Relaxed structures: F-43m SiC(110) on Ia-3 Ho2O3(110)

6 cells of SiC(110) on 1 of Ho2O3(110), with [1-10] along [1-1-1]; the film is strained by −1.5% and −1.5% in the plane and +0.6% along its normal. The learned potential PET-MAD placed the film on the substrate, for up to three pairs of terminations. DFT then relaxed up to 6 Å on each side of the interface, with the rest of the substrate held and the rest of the film rigid, and the same atoms of each slab alone.

The interface (72 C, 40 Ho, 60 O and 72 Si atoms), relaxed in r2SCAN+rVV10:
244
Lattice="9.0931 0 0 -3.031 8.573 0 0 0 50.4" pbc="T T F"
O 3.809 2.333 7.21
O 0.842 4.227 7.151
Ho 4.295 0.214 7.33
O 6.609 5.887 7.363
O 2.426 6.913 7.398
Ho 1.524 2.198 7.513
Ho 4.576 6.478 7.55
O -0.674 1.921 7.72
Ho -1.246 4.128 7.701
O 2.256 0.013 7.764
Ho 1.705 5.299 8.872
O 4.006 5.184 9.149
O 5.21 7.761 9.121
O 5.203 0.79 9.174
Ho -1.695 7.21 9.196
Ho 4.366 2.966 9.264
O 2.053 3.067 9.442
O 6.547 3.356 9.417
O -0.467 5.348 9.412
Ho 7.418 1.241 9.525
O -0.733 8.477 10.835
O 2.029 6.371 10.909
Ho 4.343 6.563 10.951
O -0.46 2.288 11.102
Ho -1.501 4.295 11.174
O 6.536 6.288 11.24
Ho 1.511 8.571 11.186
Ho 1.721 2.015 11.403
O 4.027 2.207 11.398
O 6.798 0.069 11.5
Ho -1.319 7.362 12.813
O 6.531 3.208 12.888
O 4.023 5.537 12.898
O -0.469 5.212 12.976
Ho 7.774 1.349 13.053
O 2.039 3.439 13.131
Ho 1.712 5.636 13.053
O 0.848 0.797 13.219
O 0.848 7.782 13.209
Ho 4.35 3.354 13.294
O 3.879 8.567 14.589
Ho 7.381 4.426 14.669
O -2.309 6.666 14.677
O 3.753 1.824 14.822
Ho 1.515 2.143 14.91
Ho 4.546 6.43 14.91
O -0.722 2.463 14.998
O 2.309 6.194 15.142
O 5.214 4.292 15.23
Ho 1.712 8.434 15.15
Ho 7.774 0.933 16.525
O 2.183 3.49 16.6
O -0.848 5.078 16.61
O 0.992 0.848 16.689
Ho 4.35 2.937 16.766
Ho -1.712 7.223 16.766
O 0.468 7.648 16.843
O 5.593 1.078 16.931
O 5.07 7.323 16.921
Ho 1.319 5.497 17.006
O 5.34 4.203 18.301
O 8.101 2.098 18.389
Ho 1.319 2.282 18.381
O 2.563 6.57 18.534
Ho 4.546 0 18.622
Ho -1.516 4.287 18.622
O 3.5 2.003 18.71
O 0.722 4.37 18.942
Ho 4.743 6.291 18.863
O -2.039 6.475 18.854
Ho 4.723 3.046 20.3
O 5.543 0.904 20.429
O 0.976 1.278 20.381
Ho 7.729 1.331 20.446
O 0.471 7.525 20.395
O 6.898 3.455 20.508
Ho 1.67 5.608 20.526
O 5.094 7.73 20.523
O 3.873 5.102 20.672
Ho -1.712 7.678 20.733
O 0.654 4.267 21.919
O 3.48 2.27 22.027
Ho 4.266 0.15 22.157
O 6.752 6.065 22.212
Ho 4.539 6.454 22.271
Ho 1.337 2.204 22.418
O 2.363 6.845 22.423
O 8.341 1.8 22.541
Ho 7.616 4.013 22.453
O -0.922 8.465 22.801
O 5.988 2.623 23.017
O 4.15 5.07 23.863
Ho 4.163 2.958 23.992
Ho -1.739 6.838 24.146
Ho 7.157 1.394 24.337
Ho 2.129 5.804 24.296
O 5.1 7.984 24.344
O 1.856 3.688 24.388
O 5.022 0.347 24.577
O -1.282 4.633 24.648
Si 1.684 3.355 26.042
C 0.255 7.051 25.982
Si 4.834 7.672 26.039
C 0.089 2.525 26.09
C 6.266 2.752 26.147
Si -1.276 3.766 26.097
C 3.203 6.907 26.145
Si 1.8 8.114 26.068
C 3.314 2.598 26.258
C 6.428 6.905 26.302
Si 4.772 3.549 26.619
Si -1.207 7.865 26.617
C 1.725 4.731 27.531
C 7.787 0.433 27.563
Si 0.156 1.564 27.64
Si 0.253 5.865 27.605
Si 3.204 5.875 27.649
C 4.797 0.512 27.684
Si 6.311 1.579 27.655
C -1.25 4.79 27.68
C 1.75 0.579 27.821
Si 3.302 1.58 27.761
C 4.771 4.865 27.804
Si 6.345 5.851 27.772
C 0.219 2.616 29.23
C 6.303 2.641 29.239
Si -1.265 3.719 29.234
Si 1.727 3.711 29.189
C 0.237 6.926 29.21
C 3.24 6.902 29.242
Si 1.757 8.008 29.229
Si 4.755 7.986 29.197
C 3.268 2.658 29.287
Si 4.782 3.727 29.329
C 6.297 6.932 29.293
Si -1.285 8.008 29.33
C 1.748 0.51 30.829
C 4.775 0.498 30.786
C 7.803 0.487 30.767
Si 0.221 1.581 30.787
Si 3.263 1.585 30.813
Si 6.297 1.576 30.788
C -1.284 4.785 30.788
C 1.739 4.775 30.765
C 4.778 4.799 30.829
Si 0.233 5.863 30.778
Si 3.249 5.866 30.791
Si 6.295 5.868 30.818
C 0.228 2.64 32.344
C 3.259 2.64 32.344
C 6.29 2.64 32.344
Si -1.287 3.721 32.343
Si 1.744 3.721 32.343
Si 4.775 3.721 32.343
C 0.228 6.926 32.344
C 3.259 6.926 32.344
C 6.29 6.926 32.344
Si -1.287 8.008 32.343
Si 1.744 8.008 32.343
Si 4.775 8.008 32.343
C 1.744 0.497 33.891
C 4.775 0.497 33.891
C 7.806 0.497 33.891
Si 0.229 1.578 33.891
Si 3.26 1.578 33.891
Si 6.291 1.578 33.891
C -1.287 4.783 33.891
C 1.744 4.783 33.891
C 4.775 4.783 33.891
Si 0.229 5.864 33.891
Si 3.26 5.864 33.891
Si 6.291 5.864 33.891
C 0.228 2.64 35.438
C 3.259 2.64 35.438
C 6.29 2.64 35.438
Si -1.287 3.721 35.438
Si 1.744 3.721 35.438
Si 4.775 3.721 35.438
C 0.228 6.926 35.438
C 3.259 6.926 35.438
C 6.29 6.926 35.438
Si -1.287 8.008 35.438
Si 1.744 8.008 35.438
Si 4.775 8.008 35.438
C 1.744 0.497 36.985
C 4.775 0.497 36.985
C 7.806 0.497 36.985
Si 0.229 1.578 36.985
Si 3.26 1.578 36.985
Si 6.291 1.578 36.985
C -1.287 4.783 36.985
C 1.744 4.783 36.985
C 4.775 4.783 36.985
Si 0.229 5.864 36.985
Si 3.26 5.864 36.985
Si 6.291 5.864 36.985
C 0.229 2.643 38.526
C 3.26 2.643 38.526
C 6.291 2.643 38.526
Si -1.287 3.723 38.532
Si 1.744 3.723 38.532
Si 4.775 3.723 38.532
C 0.229 6.929 38.526
C 3.26 6.929 38.526
C 6.291 6.929 38.526
Si -1.287 8.009 38.532
Si 1.744 8.009 38.532
Si 4.775 8.009 38.532
C 1.745 0.492 40.082
C 4.776 0.492 40.082
C 7.807 0.492 40.082
Si 0.229 1.575 40.054
Si 3.261 1.575 40.054
Si 6.292 1.575 40.054
C -1.286 4.779 40.082
C 1.745 4.779 40.082
C 4.776 4.779 40.082
Si 0.229 5.861 40.054
Si 3.261 5.861 40.054
Si 6.292 5.861 40.054
C 0.231 2.663 41.625
C 3.262 2.663 41.625
C 6.293 2.663 41.625
C 0.231 6.949 41.625
C 3.262 6.949 41.625
C 6.293 6.949 41.625
Si -1.285 3.722 41.668
Si 1.746 3.722 41.668
Si 4.777 3.722 41.668
Si -1.285 8.009 41.668
Si 1.746 8.009 41.668
Si 4.777 8.009 41.668
Si 0.232 1.356 42.921
Si 3.264 1.356 42.921
Si 6.295 1.356 42.921
Si 0.232 5.642 42.921
Si 3.264 5.642 42.921
Si 6.295 5.642 42.921
C 1.747 0.518 43.17
C 4.778 0.518 43.17
C 7.809 0.518 43.17
C -1.284 4.805 43.17
C 1.747 4.805 43.17
C 4.778 4.805 43.17

The strained slab of F-43m SiC(110) alone (72 C and 72 Si atoms), relaxed in r2SCAN+rVV10:
144
Lattice="9.0931 0 0 -3.031 8.573 0 0 0 30.24" pbc="T T F"
C 0.227 2.626 6.59
C 3.258 2.625 6.59
C 6.289 2.625 6.591
C 0.227 6.912 6.592
C 3.259 6.911 6.591
C 6.289 6.911 6.591
Si 1.743 3.489 6.837
Si 4.773 3.489 6.838
Si 7.805 3.489 6.838
Si -1.289 7.776 6.839
Si 1.743 7.775 6.839
Si 4.774 7.776 6.839
C 1.743 0.495 8.145
C 4.773 0.495 8.145
C 7.804 0.495 8.145
Si 0.227 1.556 8.1
Si 3.258 1.557 8.101
Si 6.289 1.557 8.101
C -1.288 4.781 8.145
C 1.742 4.78 8.145
C 4.774 4.78 8.145
Si 0.227 5.843 8.102
Si 3.258 5.842 8.101
Si 6.289 5.843 8.101
C 0.227 2.608 9.694
C 3.256 2.608 9.696
C 6.288 2.609 9.696
Si -1.289 3.691 9.718
Si 1.742 3.692 9.718
Si 4.772 3.691 9.717
C 0.225 6.896 9.696
C 3.257 6.895 9.696
C 6.289 6.895 9.696
Si -1.29 7.979 9.718
Si 1.742 7.977 9.717
Si 4.773 7.977 9.717
Si 0.224 1.56 11.246
Si 3.256 1.559 11.247
Si 6.287 1.559 11.247
Si 0.225 5.846 11.246
Si 3.256 5.846 11.246
Si 6.286 5.846 11.246
C 1.74 0.478 11.252
C 4.772 0.476 11.251
C 7.803 0.477 11.251
C -1.291 4.764 11.252
C 1.74 4.764 11.252
C 4.771 4.764 11.252
C 0.225 2.617 12.799
C 3.256 2.617 12.799
C 6.287 2.617 12.799
Si -1.29 3.698 12.798
Si 1.741 3.698 12.798
Si 4.772 3.698 12.798
C 0.225 6.904 12.799
C 3.256 6.904 12.799
C 6.287 6.904 12.799
Si -1.29 7.985 12.798
Si 1.741 7.985 12.798
Si 4.772 7.985 12.798
C 1.741 0.474 14.346
C 4.772 0.474 14.346
C 7.803 0.474 14.346
Si 0.225 1.555 14.346
Si 3.256 1.555 14.346
Si 6.287 1.555 14.346
C -1.29 4.76 14.346
C 1.741 4.76 14.346
C 4.772 4.76 14.346
Si 0.225 5.841 14.346
Si 3.256 5.841 14.346
Si 6.287 5.841 14.346
C 0.225 2.617 15.893
C 3.256 2.617 15.893
C 6.287 2.617 15.893
Si -1.29 3.698 15.893
Si 1.741 3.698 15.893
Si 4.772 3.698 15.893
C 0.225 6.904 15.893
C 3.256 6.904 15.893
C 6.287 6.904 15.893
Si -1.29 7.985 15.893
Si 1.741 7.985 15.893
Si 4.772 7.985 15.893
C 1.741 0.474 17.44
C 4.772 0.474 17.44
C 7.803 0.474 17.44
Si 0.225 1.555 17.44
Si 3.256 1.555 17.44
Si 6.287 1.555 17.44
C -1.29 4.76 17.44
C 1.741 4.76 17.44
C 4.772 4.76 17.44
Si 0.225 5.841 17.44
Si 3.256 5.841 17.44
Si 6.287 5.841 17.44
C 0.225 2.62 18.981
C 3.257 2.62 18.981
C 6.288 2.62 18.981
Si -1.29 3.7 18.987
Si 1.741 3.7 18.987
Si 4.772 3.7 18.987
C 0.226 6.906 18.981
C 3.257 6.906 18.981
C 6.288 6.906 18.981
Si -1.29 7.986 18.987
Si 1.741 7.986 18.987
Si 4.772 7.986 18.987
C 1.742 0.469 20.537
C 4.773 0.469 20.537
C 7.804 0.469 20.537
Si 0.226 1.552 20.509
Si 3.257 1.552 20.509
Si 6.288 1.552 20.509
C -1.289 4.756 20.537
C 1.742 4.756 20.537
C 4.773 4.756 20.537
Si 0.226 5.838 20.509
Si 3.257 5.838 20.509
Si 6.288 5.838 20.509
C 0.227 2.64 22.08
C 3.258 2.64 22.08
C 6.289 2.64 22.08
Si -1.288 3.699 22.123
Si 1.743 3.699 22.123
Si 4.774 3.699 22.123
C 0.227 6.926 22.08
C 3.258 6.926 22.08
C 6.289 6.926 22.08
Si -1.288 7.986 22.123
Si 1.743 7.986 22.123
Si 4.774 7.986 22.123
Si 0.229 1.333 23.376
Si 3.26 1.333 23.376
Si 6.291 1.333 23.376
Si 0.229 5.619 23.376
Si 3.26 5.619 23.376
Si 6.291 5.619 23.376
C 1.743 0.495 23.625
C 4.774 0.495 23.625
C 7.805 0.495 23.625
C -1.288 4.782 23.625
C 1.743 4.782 23.625
C 4.774 4.782 23.625

The interface (72 C, 40 Ho, 60 O and 72 Si atoms), relaxed in r2SCAN+rVV10:
244
Lattice="9.0931 0 0 -3.031 8.573 0 0 0 50.4" pbc="T T F"
O 5.105 0.793 7.164
Ho 1.711 5.082 7.194
O 3.893 5.097 7.23
O 5.371 7.931 7.162
Ho 4.335 2.896 7.398
O -0.445 5.47 7.363
Ho -1.734 7.216 7.423
O 2.014 3.032 7.49
Ho 7.255 1.172 7.587
O 6.44 3.249 7.557
Ho 4.357 6.539 8.793
O -0.756 8.485 8.811
O 2.009 6.332 8.928
O -0.491 2.248 9.09
Ho -1.49 4.251 9.057
Ho 1.489 8.553 9.124
O 6.551 6.285 9.203
Ho 1.673 2.008 9.414
O 3.996 2.173 9.438
O 6.746 0.083 9.454
Ho -1.327 7.343 10.826
O 6.543 3.222 10.877
O 4.045 5.572 10.854
Ho 7.751 1.348 11.039
O -0.474 5.216 10.958
O 2.035 3.442 11.131
Ho 1.716 5.638 11.057
O 0.839 0.787 11.217
O 0.832 7.784 11.198
Ho 4.363 3.365 11.28
O 3.879 8.567 12.604
Ho 7.381 4.426 12.683
O -2.309 6.666 12.692
O 3.753 1.824 12.836
Ho 1.515 2.143 12.924
Ho 4.546 6.43 12.924
O -0.722 2.463 13.012
O 5.214 4.292 13.245
O 2.309 6.194 13.156
Ho 1.712 8.434 13.165
Ho 7.774 0.933 14.539
O 2.183 3.49 14.615
O -0.848 5.078 14.625
O 0.992 0.848 14.703
Ho 4.35 2.937 14.78
Ho -1.712 7.223 14.78
O 5.593 1.078 14.945
O 5.07 7.323 14.935
O 0.468 7.648 14.857
Ho 1.319 5.497 15.021
O 5.34 4.203 16.316
O 8.101 2.098 16.404
Ho 1.319 2.282 16.396
O 2.563 6.57 16.548
Ho 4.546 0 16.636
Ho -1.516 4.287 16.636
O 3.5 2.003 16.724
Ho 4.743 6.291 16.877
O -2.039 6.475 16.869
O 0.722 4.37 16.957
O 0.992 1.25 18.337
Ho 4.743 3.076 18.252
O 0.468 7.495 18.327
O 5.593 0.925 18.415
Ho 7.774 1.349 18.492
Ho 1.712 5.636 18.492
O 6.91 3.495 18.648
O 5.07 7.725 18.57
O 3.879 5.083 18.658
Ho -1.712 7.64 18.733
Ho 4.355 0.141 20.145
O 0.869 4.28 20.062
O 3.823 2.381 20.214
O 6.784 6.094 20.239
Ho 4.54 6.409 20.322
Ho 1.56 2.159 20.362
O 2.317 6.753 20.442
O 8.371 1.902 20.596
Ho -1.319 4.135 20.604
O -0.879 8.56 20.554
Ho 1.775 5.221 22.006
O 5.173 7.768 22.003
O 4.063 5.103 22.117
Ho -1.73 7.234 22.109
O 5.297 0.859 22.193
O 6.534 3.46 22.338
O -0.435 5.468 22.345
Ho 4.337 2.939 22.376
O 2.102 3.006 22.397
Ho 7.467 1.304 22.478
O 2.532 0.006 23.108
O -0.364 2.623 23.555
O 2.256 6.61 23.668
Ho 4.413 6.595 23.744
Ho -1.216 4.439 24.027
Ho 1.385 8.54 23.962
Ho 1.363 1.56 24.065
O 8.57 0.157 24.473
O 6.521 6.08 24.497
O 3.687 1.964 24.666
C 6.443 1.016 26.047
Si 4.931 8.561 26.024
C 5.591 3.999 26.071
C 0.42 5.333 26.06
Si 5.969 5.783 26.093
C -0.388 8.354 26.092
Si 3.12 1.571 26.201
C 1.568 2.542 26.2
C 4.485 6.803 26.159
Si 6.774 2.726 26.379
Si 1.819 4.267 26.386
Si 0.763 7.057 26.434
C -0.023 0.385 27.56
Si 5.536 0.714 27.641
Si 0.49 2.15 27.637
C -1.044 3.2 27.642
Si 4.578 3.641 27.618
Si -0.573 5 27.636
C -2.019 6.141 27.595
Si 3.541 6.467 27.642
Si -1.503 7.932 27.567
C 4.091 1.863 27.713
C 3.032 4.688 27.677
C 2 7.495 27.698
Si 8.089 0.027 29.167
C 6.552 1.08 29.199
Si 3.027 1.473 29.214
C 1.484 2.521 29.213
Si 7.044 2.874 29.229
C 5.552 3.986 29.202
Si 1.998 4.306 29.233
C 0.461 5.366 29.198
Si 6.067 5.776 29.182
C 4.532 6.819 29.208
Si 0.97 7.165 29.244
C -0.535 8.258 29.191
C -0.022 0.385 30.74
Si 5.551 0.742 30.748
Si 4.544 3.613 30.744
C -2.035 6.11 30.745
Si 3.536 6.466 30.747
Si -1.526 7.9 30.742
C 4.031 1.821 30.756
Si 0.495 2.168 30.754
C -1.03 3.239 30.755
C 3.015 4.676 30.755
Si -0.525 5.03 30.755
C 2.001 7.526 30.758
Si 8.073 0.033 32.298
C 6.548 1.101 32.298
Si 3.021 1.462 32.298
C 1.497 2.53 32.298
Si 7.062 2.89 32.298
C 5.538 3.959 32.298
Si 2.011 4.319 32.298
C 0.486 5.387 32.298
Si 6.052 5.748 32.298
C 4.528 6.816 32.298
Si 1 7.177 32.298
C -0.524 8.245 32.298
C -0.019 0.386 33.845
Si 5.547 0.747 33.845
C 4.022 1.815 33.845
Si 0.495 2.176 33.845
C -1.029 3.244 33.845
Si 4.537 3.605 33.845
C 3.012 4.673 33.845
Si -0.515 5.034 33.845
C -2.039 6.102 33.845
Si 3.526 6.463 33.845
C 2.002 7.531 33.845
Si -1.525 7.891 33.845
Si 8.073 0.033 35.392
C 6.548 1.101 35.392
Si 3.021 1.462 35.392
C 1.497 2.53 35.392
Si 7.062 2.89 35.392
C 5.538 3.959 35.392
Si 2.011 4.319 35.392
C 0.486 5.387 35.392
Si 6.052 5.748 35.392
C 4.528 6.816 35.392
Si 1 7.177 35.392
C -0.524 8.245 35.392
C -0.019 0.386 36.94
Si 5.547 0.747 36.939
C 4.022 1.815 36.94
Si 0.495 2.176 36.939
C -1.029 3.244 36.94
Si 4.537 3.605 36.939
C 3.012 4.673 36.94
Si -0.515 5.034 36.939
C -2.039 6.102 36.94
Si 3.526 6.463 36.939
C 2.002 7.531 36.94
Si -1.525 7.891 36.939
Si 8.075 0.033 38.486
C 6.551 1.102 38.48
Si 3.023 1.462 38.486
C 1.499 2.531 38.48
Si 7.064 2.891 38.486
C 5.54 3.96 38.48
Si 2.012 4.32 38.486
C 0.489 5.389 38.48
Si 6.054 5.749 38.486
C 4.53 6.818 38.48
Si 1.002 7.178 38.486
C -0.522 8.246 38.48
C -0.024 0.386 40.036
Si 5.544 0.747 40.008
C 4.018 1.815 40.036
Si 0.492 2.176 40.008
C -1.034 3.244 40.036
Si 4.533 3.604 40.008
C 3.007 4.673 40.036
Si -0.519 5.033 40.008
C -2.044 6.101 40.036
Si 3.523 6.462 40.008
C 1.997 7.53 40.036
Si -1.529 7.891 40.008
Si 8.073 0.035 41.622
C 6.569 1.111 41.579
Si 3.022 1.464 41.622
C 1.518 2.54 41.579
Si 7.063 2.893 41.622
C 5.559 3.968 41.579
Si 2.011 4.321 41.622
C 0.507 5.397 41.579
Si 6.053 5.75 41.622
C 4.549 6.826 41.579
Si 1.001 7.179 41.622
C -0.503 8.255 41.579
Si 5.336 0.677 42.875
Si 0.285 2.106 42.875
Si 4.326 3.534 42.875
Si -0.726 4.963 42.875
Si 3.316 6.392 42.875
Si -1.736 7.821 42.875
C 0.001 0.396 43.124
C 4.042 1.825 43.124
C -1.01 3.254 43.124
C 3.032 4.683 43.124
C -2.02 6.112 43.124
C 2.021 7.541 43.124
